Relaxed structures from a DFT study of V on Ru's site at the top of the slip by 1/3[-12-10] on (10-10) in Ru (P63/mmc)

They can include metastable forms and reference structures, such as a clean host or a free molecule. Learned potentials proposed many of the starting structures, and made any amorphous part.

A guest at one site (Ru143V), relaxed in r2SCAN with the slip held:
144
Lattice="5.4086 -8.5252 0 5.4086 8.5252 0 0.2704 0 21.2724" pbc="T T T"
Ru 5.408 -5.328 0.717
Ru 2.704 -1.066 0.714
Ru 5.409 -1.066 0.716
Ru 8.113 -1.064 0.716
Ru 2.704 3.197 0.714
Ru 5.409 3.198 0.716
Ru 8.113 3.196 0.716
Ru 5.408 7.459 0.717
Ru 4.056 -3.197 1.497
Ru 6.76 -3.196 1.497
Ru 1.351 1.066 1.494
Ru 4.057 1.066 1.495
Ru 6.76 1.066 1.5
Ru 9.466 1.066 1.501
Ru 4.056 5.329 1.497
Ru 6.76 5.328 1.497
Ru 6.761 -5.328 3.049
Ru 1.352 -1.065 3.049
Ru 4.056 -1.066 3.049
Ru 4.056 3.197 3.049
Ru 4.056 -5.328 3.051
Ru 6.761 -1.066 3.05
Ru 9.465 -1.066 3.051
Ru 6.761 3.197 3.05
Ru 5.41 -7.46 3.836
Ru 2.704 -3.196 3.834
Ru 5.408 -3.197 3.833
Ru 8.113 -3.198 3.834
Ru 2.703 1.066 3.834
Ru 5.409 1.066 3.835
Ru 8.112 1.066 3.835
Ru 5.408 5.329 3.833
Ru 5.41 -5.33 5.408
Ru 2.703 -1.06 5.408
Ru 5.41 -1.065 5.407
Ru 8.112 -1.071 5.411
Ru 2.703 3.192 5.408
Ru 5.41 3.197 5.407
Ru 8.112 3.202 5.411
Ru 5.41 7.461 5.408
Ru 4.055 -3.2 6.203
Ru 6.76 -3.196 6.199
Ru 1.365 1.066 6.207
Ru 4.049 1.066 6.177
Ru 6.759 1.066 6.21
Ru 9.463 1.066 6.2
Ru 4.055 5.331 6.203
Ru 6.76 5.328 6.199
Ru 4.059 -5.326 7.677
Ru 6.773 -5.33 7.677
Ru 1.365 -1.064 7.677
Ru 4.042 -1.055 7.674
Ru 6.76 -1.067 7.678
Ru 9.467 -1.068 7.677
Ru 4.042 3.186 7.674
Ru 6.76 3.198 7.678
Ru 5.397 -7.46 8.563
Ru 2.695 -3.185 8.564
Ru 5.412 -3.195 8.573
Ru 8.104 -3.209 8.564
V 2.734 1.066 8.605
Ru 5.393 1.066 8.569
Ru 8.12 1.066 8.567
Ru 5.412 5.326 8.573
Ru 4.328 -5.346 10.233
Ru 7.026 -5.29 10.225
Ru 1.617 -1.104 10.225
Ru 4.33 -1.052 10.223
Ru 7.032 -1.082 10.232
Ru 9.737 -1.047 10.233
Ru 4.33 3.184 10.223
Ru 7.032 3.213 10.232
Ru 5.697 -7.46 11.116
Ru 2.983 -3.199 11.122
Ru 5.667 -3.194 11.13
Ru 8.392 -3.194 11.122
Ru 2.964 1.066 11.084
Ru 5.687 1.066 11.119
Ru 8.375 1.066 11.125
Ru 5.667 5.326 11.13
Ru 5.678 -5.33 12.595
Ru 2.975 -1.065 12.583
Ru 5.68 -1.064 12.596
Ru 8.383 -1.064 12.594
Ru 2.975 3.196 12.583
Ru 5.68 3.195 12.596
Ru 8.383 3.196 12.594
Ru 5.678 7.461 12.595
Ru 4.326 -3.197 13.394
Ru 7.031 -3.197 13.389
Ru 1.621 1.066 13.389
Ru 4.329 1.066 13.388
Ru 7.032 1.066 13.391
Ru 9.736 1.066 13.385
Ru 4.326 5.328 13.394
Ru 7.031 5.328 13.389
Ru 4.327 -5.329 14.963
Ru 7.033 -5.327 14.961
Ru 1.624 -1.067 14.961
Ru 4.325 -1.066 14.963
Ru 7.031 -1.066 14.963
Ru 9.735 -1.065 14.963
Ru 4.325 3.198 14.963
Ru 7.031 3.197 14.963
Ru 5.682 -7.46 15.741
Ru 2.974 -3.197 15.746
Ru 5.679 -3.197 15.745
Ru 8.383 -3.197 15.746
Ru 2.975 1.066 15.743
Ru 5.675 1.066 15.74
Ru 8.384 1.066 15.745
Ru 5.679 5.328 15.745
Ru 5.679 -5.329 17.298
Ru 2.975 -1.065 17.299
Ru 5.679 -1.065 17.298
Ru 8.384 -1.065 17.299
Ru 2.975 3.197 17.299
Ru 5.679 3.196 17.298
Ru 8.384 3.197 17.299
Ru 5.679 7.46 17.298
Ru 4.327 -3.198 18.081
Ru 7.031 -3.196 18.082
Ru 1.622 1.066 18.08
Ru 4.327 1.066 18.081
Ru 7.032 1.066 18.081
Ru 9.735 1.066 18.082
Ru 4.327 5.329 18.081
Ru 7.031 5.328 18.082
Ru 4.327 -5.329 19.646
Ru 7.031 -5.328 19.646
Ru 1.623 -1.066 19.646
Ru 4.327 -1.066 19.646
Ru 7.03 -1.065 19.646
Ru 9.736 -1.065 19.646
Ru 4.327 3.197 19.646
Ru 7.03 3.196 19.646
Ru 5.68 -7.46 20.422
Ru 2.975 -3.197 20.42
Ru 5.679 -3.197 20.421
Ru 8.383 -3.197 20.42
Ru 2.975 1.066 20.42
Ru 5.678 1.066 20.422
Ru 8.383 1.066 20.418
Ru 5.679 5.328 20.421

A guest at one site (Ru143V), relaxed in r2SCAN with the slip held:
144
Lattice="5.4086 -8.5252 0 5.4086 8.5252 0 0.2704 0 21.2724" pbc="T T T"
Ru 5.409 -5.328 0.714
Ru 2.705 -1.066 0.717
Ru 5.408 -1.065 0.717
Ru 8.113 -1.065 0.717
Ru 2.705 3.197 0.714
Ru 5.407 3.197 0.72
Ru 8.113 3.197 0.72
Ru 5.408 7.459 0.717
Ru 4.056 -3.197 1.498
Ru 6.761 -3.196 1.5
Ru 1.352 1.065 1.5
Ru 4.057 1.065 1.497
Ru 6.76 1.065 1.499
Ru 9.465 1.065 1.498
Ru 4.057 5.329 1.497
Ru 6.76 5.329 1.499
Ru 4.059 -5.328 3.051
Ru 6.76 -5.328 3.055
Ru 1.353 -1.067 3.053
Ru 4.057 -1.065 3.051
Ru 6.761 -1.065 3.053
Ru 9.465 -1.066 3.051
Ru 4.053 3.197 3.051
Ru 6.76 3.197 3.05
Ru 5.411 -7.461 3.834
Ru 2.705 -3.198 3.833
Ru 5.411 -3.195 3.834
Ru 8.111 -3.194 3.836
Ru 2.702 1.063 3.836
Ru 5.408 1.067 3.832
Ru 8.114 1.067 3.833
Ru 5.408 5.327 3.832
Ru 5.397 -5.328 5.404
Ru 2.705 -1.073 5.412
Ru 5.409 -1.062 5.408
Ru 8.114 -1.059 5.412
Ru 2.717 3.197 5.398
Ru 5.405 3.197 5.413
Ru 8.112 3.197 5.408
Ru 5.409 7.456 5.408
Ru 4.058 -3.2 6.204
Ru 6.762 -3.221 6.223
Ru 1.353 1.09 6.223
Ru 4.055 1.068 6.206
Ru 6.759 1.063 6.206
Ru 9.467 1.069 6.204
Ru 4.055 5.326 6.206
Ru 6.759 5.331 6.206
Ru 4.063 -5.328 7.67
V 6.753 -5.328 7.681
Ru 1.35 -1.054 7.678
Ru 4.069 -1.069 7.668
Ru 6.758 -1.077 7.678
Ru 9.478 -1.062 7.668
Ru 4.034 3.197 7.676
Ru 6.764 3.197 7.672
Ru 5.406 -7.45 8.569
Ru 2.702 -3.185 8.565
Ru 5.406 -3.207 8.569
Ru 8.123 -3.166 8.559
Ru 2.714 1.035 8.559
Ru 5.404 1.073 8.566
Ru 8.11 1.054 8.565
Ru 5.404 5.321 8.566
Ru 4.33 -5.328 10.223
Ru 7.025 -5.328 10.176
Ru 1.624 -1.067 10.234
Ru 4.322 -1.06 10.234
Ru 7.032 -1.064 10.234
Ru 9.731 -1.071 10.234
Ru 4.336 3.197 10.231
Ru 7.032 3.197 10.23
Ru 5.68 -7.456 11.119
Ru 2.976 -3.198 11.12
Ru 5.68 -3.2 11.119
Ru 8.38 -3.205 11.115
Ru 2.972 1.073 11.115
Ru 5.68 1.069 11.121
Ru 8.385 1.066 11.12
Ru 5.68 5.325 11.121
Ru 5.677 -5.328 12.598
Ru 2.974 -1.064 12.592
Ru 5.68 -1.066 12.59
Ru 8.382 -1.068 12.592
Ru 2.976 3.197 12.595
Ru 5.68 3.197 12.596
Ru 8.383 3.197 12.591
Ru 5.68 7.46 12.59
Ru 4.326 -3.196 13.388
Ru 7.031 -3.199 13.39
Ru 1.622 1.067 13.39
Ru 4.327 1.063 13.387
Ru 7.032 1.064 13.39
Ru 9.735 1.064 13.388
Ru 4.327 5.33 13.387
Ru 7.032 5.33 13.39
Ru 4.33 -5.328 14.958
Ru 7.031 -5.328 14.964
Ru 1.622 -1.066 14.963
Ru 4.327 -1.065 14.961
Ru 7.031 -1.066 14.963
Ru 9.736 -1.066 14.961
Ru 4.322 3.197 14.956
Ru 7.032 3.197 14.961
Ru 5.679 -7.46 15.745
Ru 2.976 -3.197 15.745
Ru 5.679 -3.196 15.745
Ru 8.383 -3.196 15.744
Ru 2.975 1.065 15.744
Ru 5.678 1.067 15.745
Ru 8.384 1.066 15.745
Ru 5.678 5.327 15.745
Ru 5.679 -5.328 17.299
Ru 2.975 -1.066 17.299
Ru 5.679 -1.065 17.299
Ru 8.383 -1.065 17.299
Ru 2.975 3.197 17.298
Ru 5.679 3.197 17.301
Ru 8.383 3.197 17.3
Ru 5.679 7.459 17.299
Ru 4.327 -3.197 18.082
Ru 7.031 -3.196 18.08
Ru 1.623 1.065 18.08
Ru 4.327 1.066 18.081
Ru 7.031 1.066 18.079
Ru 9.735 1.066 18.082
Ru 4.327 5.328 18.081
Ru 7.031 5.328 18.079
Ru 4.329 -5.328 19.648
Ru 7.031 -5.328 19.645
Ru 1.623 -1.067 19.645
Ru 4.327 -1.066 19.647
Ru 7.031 -1.065 19.645
Ru 9.736 -1.066 19.647
Ru 4.325 3.197 19.648
Ru 7.031 3.197 19.643
Ru 5.68 -7.46 20.421
Ru 2.975 -3.198 20.423
Ru 5.68 -3.196 20.421
Ru 8.382 -3.196 20.421
Ru 2.973 1.065 20.421
Ru 5.679 1.067 20.423
Ru 8.384 1.067 20.423
Ru 5.679 5.327 20.423

A guest at one site (Ru143V), relaxed in r2SCAN with the slip held:
144
Lattice="5.4086 -8.5252 0 5.4086 8.5252 0 0.2704 0 21.2724" pbc="T T T"
Ru 5.408 -5.329 0.715
Ru 2.704 -1.066 0.716
Ru 5.408 -1.066 0.715
Ru 8.114 -1.066 0.715
Ru 2.704 3.197 0.716
Ru 5.408 3.197 0.715
Ru 8.114 3.197 0.715
Ru 5.408 7.46 0.715
Ru 4.056 -3.197 1.496
Ru 6.761 -3.198 1.499
Ru 1.352 1.066 1.499
Ru 4.056 1.066 1.5
Ru 6.761 1.066 1.498
Ru 9.465 1.066 1.499
Ru 4.056 5.328 1.496
Ru 6.761 5.33 1.499
Ru 4.057 -5.33 3.048
Ru 4.056 -1.065 3.049
Ru 9.466 -1.064 3.048
Ru 4.056 3.196 3.049
Ru 6.761 -5.333 3.053
Ru 1.352 -1.06 3.053
Ru 6.76 -1.067 3.052
Ru 6.76 3.198 3.052
Ru 5.417 -7.46 3.835
Ru 2.702 -3.198 3.83
Ru 5.411 -3.195 3.829
Ru 8.11 -3.195 3.83
Ru 2.696 1.066 3.836
Ru 5.407 1.066 3.833
Ru 8.114 1.066 3.832
Ru 5.411 5.326 3.829
Ru 5.412 -5.333 5.409
Ru 2.701 -1.062 5.411
Ru 5.409 -1.07 5.405
Ru 8.113 -1.07 5.404
Ru 2.701 3.193 5.411
Ru 5.409 3.201 5.405
Ru 8.113 3.201 5.404
Ru 5.412 7.464 5.409
Ru 4.056 -3.198 6.207
Ru 6.761 -3.213 6.204
V 1.353 1.066 6.25
Ru 4.056 1.066 6.207
Ru 6.761 1.066 6.201
Ru 9.466 1.066 6.205
Ru 4.056 5.329 6.207
Ru 6.761 5.344 6.204
Ru 4.061 -5.33 7.669
Ru 6.758 -5.345 7.666
Ru 4.052 -1.067 7.67
Ru 6.763 -1.068 7.669
Ru 9.47 -1.064 7.669
Ru 1.35 -1.049 7.666
Ru 4.052 3.198 7.67
Ru 6.763 3.199 7.669
Ru 5.399 -7.46 8.557
Ru 2.709 -3.213 8.562
Ru 5.404 -3.172 8.563
Ru 8.118 -3.181 8.562
Ru 2.711 1.066 8.565
Ru 5.413 1.066 8.565
Ru 8.11 1.066 8.562
Ru 5.404 5.303 8.563
Ru 4.325 -5.319 10.228
Ru 7.033 -5.35 10.23
Ru 4.328 -1.066 10.232
Ru 7.029 -1.059 10.229
Ru 9.734 -1.075 10.228
Ru 1.625 -1.044 10.23
Ru 4.328 3.197 10.232
Ru 7.029 3.19 10.229
Ru 5.676 -7.46 11.125
Ru 2.97 -3.194 11.119
Ru 5.683 -3.199 11.117
Ru 8.378 -3.2 11.119
Ru 2.979 1.066 11.129
Ru 5.675 1.066 11.124
Ru 8.389 1.066 11.12
Ru 5.683 5.33 11.117
Ru 5.677 -5.326 12.591
Ru 2.977 -1.068 12.596
Ru 5.678 -1.067 12.594
Ru 8.383 -1.067 12.592
Ru 2.977 3.199 12.596
Ru 5.678 3.198 12.594
Ru 8.383 3.198 12.592
Ru 5.677 7.458 12.591
Ru 4.327 -3.198 13.388
Ru 7.031 -3.197 13.39
Ru 1.622 1.066 13.385
Ru 4.327 1.066 13.394
Ru 7.031 1.066 13.388
Ru 9.735 1.066 13.392
Ru 4.327 5.329 13.388
Ru 7.031 5.329 13.39
Ru 4.327 -5.328 14.963
Ru 7.031 -5.329 14.963
Ru 1.622 -1.065 14.963
Ru 4.327 -1.066 14.963
Ru 7.031 -1.066 14.963
Ru 9.736 -1.066 14.963
Ru 4.327 3.197 14.963
Ru 7.031 3.197 14.963
Ru 5.679 -7.46 15.746
Ru 2.975 -3.197 15.745
Ru 5.679 -3.197 15.746
Ru 8.383 -3.197 15.745
Ru 2.974 1.066 15.745
Ru 5.679 1.066 15.747
Ru 8.383 1.066 15.746
Ru 5.679 5.328 15.746
Ru 5.679 -5.328 17.299
Ru 2.974 -1.066 17.298
Ru 5.679 -1.066 17.3
Ru 8.383 -1.066 17.299
Ru 2.974 3.197 17.298
Ru 5.679 3.197 17.3
Ru 8.383 3.197 17.299
Ru 5.679 7.459 17.299
Ru 4.327 -3.197 18.081
Ru 7.031 -3.197 18.08
Ru 1.622 1.066 18.08
Ru 4.327 1.066 18.082
Ru 7.031 1.066 18.079
Ru 9.735 1.066 18.082
Ru 4.327 5.328 18.081
Ru 7.031 5.328 18.08
Ru 4.327 -5.328 19.647
Ru 7.031 -5.328 19.646
Ru 1.623 -1.066 19.646
Ru 4.326 -1.066 19.647
Ru 7.031 -1.065 19.647
Ru 9.736 -1.066 19.647
Ru 4.326 3.197 19.647
Ru 7.031 3.196 19.647
Ru 5.679 -7.46 20.42
Ru 2.975 -3.197 20.421
Ru 5.679 -3.197 20.421
Ru 8.383 -3.197 20.421
Ru 2.975 1.066 20.421
Ru 5.677 1.066 20.424
Ru 8.385 1.066 20.425
Ru 5.679 5.328 20.421

A guest at one site (Ru143V), relaxed in r2SCAN with the slip held:
144
Lattice="5.4086 -8.5252 0 5.4086 8.5252 0 0.2704 0 21.2724" pbc="T T T"
Ru 5.407 -5.328 0.706
Ru 5.409 -1.066 0.708
Ru 8.113 -1.083 0.715
Ru 2.704 -1.048 0.715
V 2.704 3.197 0.718
Ru 5.41 3.197 0.706
Ru 8.113 3.197 0.717
Ru 5.409 7.46 0.708
Ru 4.057 -3.194 1.497
Ru 6.766 -3.206 1.493
Ru 1.358 1.074 1.493
Ru 4.051 1.074 1.493
Ru 6.76 1.063 1.497
Ru 9.465 1.063 1.497
Ru 4.051 5.32 1.493
Ru 6.76 5.331 1.497
Ru 6.77 -5.328 3.048
Ru 4.047 3.197 3.048
Ru 4.056 -5.328 3.051
Ru 1.356 -1.067 3.051
Ru 4.053 -1.067 3.051
Ru 6.764 -1.064 3.051
Ru 9.461 -1.064 3.051
Ru 6.761 3.197 3.052
Ru 5.409 -7.459 3.833
Ru 2.704 -3.193 3.829
Ru 5.409 -3.197 3.833
Ru 8.113 -3.202 3.828
Ru 2.704 1.071 3.828
Ru 5.408 1.066 3.833
Ru 8.113 1.062 3.829
Ru 5.408 5.328 3.833
Ru 5.408 -5.328 5.406
Ru 2.704 -1.064 5.404
Ru 5.409 -1.066 5.407
Ru 8.113 -1.068 5.404
Ru 2.704 3.197 5.404
Ru 5.409 3.197 5.406
Ru 8.113 3.197 5.404
Ru 5.409 7.46 5.407
Ru 4.056 -3.196 6.202
Ru 6.76 -3.198 6.201
Ru 1.351 1.067 6.201
Ru 4.057 1.067 6.201
Ru 6.761 1.064 6.202
Ru 9.465 1.064 6.202
Ru 4.057 5.327 6.201
Ru 6.761 5.329 6.202
Ru 4.056 -5.328 7.671
Ru 6.762 -5.328 7.676
Ru 1.353 -1.065 7.674
Ru 4.056 -1.065 7.674
Ru 6.762 -1.066 7.674
Ru 9.464 -1.066 7.674
Ru 4.054 3.197 7.677
Ru 6.761 3.197 7.671
Ru 5.409 -7.46 8.563
Ru 2.704 -3.199 8.563
Ru 5.409 -3.196 8.563
Ru 8.113 -3.196 8.565
Ru 2.704 1.065 8.565
Ru 5.408 1.066 8.563
Ru 8.113 1.067 8.563
Ru 5.408 5.328 8.563
Ru 4.327 -5.328 10.231
Ru 7.03 -5.328 10.232
Ru 1.622 -1.065 10.232
Ru 4.328 -1.066 10.232
Ru 7.031 -1.066 10.232
Ru 9.736 -1.066 10.232
Ru 4.328 3.197 10.231
Ru 7.031 3.197 10.232
Ru 5.678 -7.459 11.121
Ru 2.975 -3.196 11.12
Ru 5.678 -3.197 11.121
Ru 8.383 -3.197 11.121
Ru 2.975 1.066 11.121
Ru 5.679 1.066 11.122
Ru 8.383 1.065 11.12
Ru 5.679 5.328 11.122
Ru 5.679 -5.328 12.595
Ru 2.975 -1.065 12.593
Ru 5.679 -1.066 12.596
Ru 8.383 -1.066 12.593
Ru 2.975 3.197 12.593
Ru 5.679 3.197 12.596
Ru 8.383 3.197 12.591
Ru 5.679 7.46 12.596
Ru 4.326 -3.197 13.391
Ru 7.032 -3.197 13.389
Ru 1.623 1.065 13.389
Ru 4.326 1.065 13.39
Ru 7.031 1.066 13.391
Ru 9.735 1.066 13.391
Ru 4.326 5.329 13.39
Ru 7.031 5.328 13.391
Ru 4.328 -5.328 14.967
Ru 7.031 -5.328 14.962
Ru 1.623 -1.066 14.964
Ru 4.327 -1.066 14.964
Ru 7.031 -1.065 14.964
Ru 9.735 -1.065 14.964
Ru 4.327 3.197 14.962
Ru 7.03 3.197 14.966
Ru 5.679 -7.459 15.745
Ru 2.975 -3.196 15.746
Ru 5.679 -3.197 15.745
Ru 8.383 -3.197 15.748
Ru 2.975 1.066 15.748
Ru 5.679 1.066 15.745
Ru 8.383 1.065 15.746
Ru 5.679 5.328 15.745
Ru 5.679 -5.328 17.3
Ru 2.975 -1.066 17.3
Ru 5.679 -1.066 17.299
Ru 8.383 -1.065 17.3
Ru 2.975 3.197 17.3
Ru 5.679 3.197 17.3
Ru 8.383 3.197 17.297
Ru 5.679 7.459 17.299
Ru 4.327 -3.198 18.08
Ru 7.032 -3.197 18.082
Ru 1.624 1.065 18.082
Ru 4.326 1.065 18.082
Ru 7.031 1.067 18.08
Ru 9.736 1.067 18.08
Ru 4.326 5.328 18.082
Ru 7.031 5.327 18.08
Ru 4.33 -5.328 19.647
Ru 1.619 -1.07 19.648
Ru 4.33 -1.07 19.648
Ru 7.028 -1.061 19.648
Ru 9.739 -1.061 19.648
Ru 7.028 3.197 19.647
Ru 7.025 -5.328 19.655
Ru 4.333 3.197 19.654
Ru 5.68 -7.459 20.424
Ru 2.975 -3.196 20.424
Ru 5.68 -3.197 20.424
Ru 8.383 -3.204 20.432
Ru 2.975 1.073 20.432
Ru 5.678 1.067 20.424
Ru 8.383 1.065 20.424
Ru 5.678 5.327 20.424

A guest at one site (Ru143V), relaxed in r2SCAN with the slip held:
144
Lattice="5.4086 -8.5252 0 5.4086 8.5252 0 0.2704 0 21.2724" pbc="T T T"
Ru 5.415 -5.328 0.715
Ru 2.701 -1.067 0.716
Ru 5.411 -1.065 0.716
Ru 8.11 -1.064 0.716
Ru 2.698 3.197 0.715
Ru 5.409 3.197 0.716
Ru 8.113 3.197 0.715
Ru 5.411 7.458 0.716
Ru 4.057 -3.198 1.497
Ru 6.761 -3.202 1.491
Ru 1.352 1.07 1.491
Ru 4.056 1.066 1.497
Ru 6.761 1.062 1.494
Ru 9.465 1.066 1.497
Ru 4.056 5.328 1.497
Ru 6.761 5.332 1.494
Ru 6.761 -5.328 3.048
Ru 1.352 -1.063 3.049
Ru 6.761 -1.068 3.049
Ru 4.056 -5.328 3.05
Ru 4.057 -1.066 3.051
Ru 9.465 -1.065 3.051
Ru 4.057 3.197 3.05
Ru 6.761 3.197 3.051
Ru 5.408 -7.459 3.833
Ru 2.704 -3.196 3.833
Ru 5.408 -3.198 3.833
Ru 8.114 -3.197 3.833
Ru 2.705 1.066 3.833
Ru 5.409 1.065 3.832
Ru 8.112 1.065 3.833
Ru 5.409 5.329 3.832
Ru 5.408 -5.328 5.408
Ru 2.705 -1.065 5.405
Ru 5.408 -1.066 5.405
Ru 8.114 -1.066 5.405
Ru 2.705 3.197 5.408
Ru 5.407 3.197 5.402
Ru 8.115 3.197 5.403
Ru 5.408 7.46 5.405
Ru 4.057 -3.196 6.201
Ru 6.761 -3.197 6.201
Ru 1.352 1.065 6.201
Ru 4.056 1.065 6.201
Ru 6.761 1.066 6.2
Ru 9.465 1.065 6.201
Ru 4.056 5.329 6.201
Ru 6.761 5.328 6.2
Ru 4.056 -5.328 7.675
Ru 6.761 -5.328 7.675
Ru 1.352 -1.065 7.676
Ru 4.056 -1.065 7.676
Ru 6.761 -1.066 7.676
Ru 9.465 -1.066 7.676
Ru 4.057 3.197 7.675
Ru 6.76 3.197 7.676
Ru 5.409 -7.459 8.564
Ru 2.705 -3.197 8.564
Ru 5.409 -3.197 8.564
Ru 8.112 -3.197 8.564
Ru 2.704 1.066 8.564
Ru 5.408 1.067 8.565
Ru 8.113 1.066 8.564
Ru 5.408 5.327 8.565
Ru 4.328 -5.328 10.232
Ru 7.032 -5.328 10.231
Ru 1.622 -1.067 10.23
Ru 4.327 -1.066 10.232
Ru 7.031 -1.064 10.23
Ru 9.735 -1.065 10.232
Ru 4.326 3.197 10.232
Ru 7.031 3.197 10.229
Ru 5.68 -7.46 11.121
Ru 2.974 -3.198 11.122
Ru 5.68 -3.196 11.121
Ru 8.383 -3.196 11.121
Ru 2.974 1.065 11.121
Ru 5.679 1.067 11.122
Ru 8.383 1.067 11.122
Ru 5.679 5.327 11.122
Ru 5.68 -5.328 12.593
Ru 2.975 -1.066 12.595
Ru 5.679 -1.065 12.596
Ru 8.384 -1.065 12.595
Ru 2.974 3.197 12.593
Ru 5.677 3.197 12.599
Ru 8.385 3.197 12.599
Ru 5.679 7.459 12.596
Ru 4.327 -3.197 13.39
Ru 7.031 -3.196 13.392
Ru 1.623 1.065 13.392
Ru 4.327 1.065 13.39
Ru 7.031 1.065 13.391
Ru 9.735 1.066 13.39
Ru 4.327 5.328 13.39
Ru 7.031 5.329 13.391
Ru 4.327 -5.328 14.962
Ru 7.031 -5.328 14.965
Ru 1.623 -1.067 14.964
Ru 4.327 -1.066 14.963
Ru 7.031 -1.065 14.964
Ru 9.735 -1.066 14.963
Ru 4.327 3.197 14.962
Ru 7.031 3.197 14.962
Ru 5.68 -7.459 15.747
Ru 2.975 -3.198 15.745
Ru 5.68 -3.197 15.747
Ru 8.382 -3.197 15.747
Ru 2.974 1.066 15.747
Ru 5.678 1.067 15.745
Ru 8.384 1.067 15.745
Ru 5.678 5.327 15.745
Ru 5.673 -5.328 17.308
Ru 2.978 -1.07 17.301
Ru 5.676 -1.061 17.301
Ru 8.386 -1.061 17.301
Ru 2.98 3.197 17.308
Ru 5.675 3.197 17.3
Ru 8.387 3.197 17.3
Ru 5.676 7.455 17.301
Ru 4.328 -3.197 18.084
Ru 7.031 -3.204 18.089
Ru 1.623 1.073 18.089
Ru 4.326 1.066 18.084
Ru 7.031 1.065 18.083
Ru 9.736 1.066 18.084
Ru 4.326 5.328 18.084
Ru 7.031 5.329 18.083
Ru 4.325 -5.328 19.637
V 7.031 -5.328 19.642
Ru 4.327 -1.066 19.639
Ru 7.031 -1.084 19.646
Ru 9.735 -1.066 19.639
Ru 1.623 -1.048 19.646
Ru 4.33 3.197 19.637
Ru 7.031 3.197 19.648
Ru 5.685 -7.449 20.418
Ru 2.975 -3.194 20.422
Ru 5.685 -3.208 20.418
Ru 8.377 -3.208 20.418
Ru 2.969 1.077 20.418
Ru 5.679 1.063 20.422
Ru 8.383 1.063 20.422
Ru 5.679 5.331 20.422
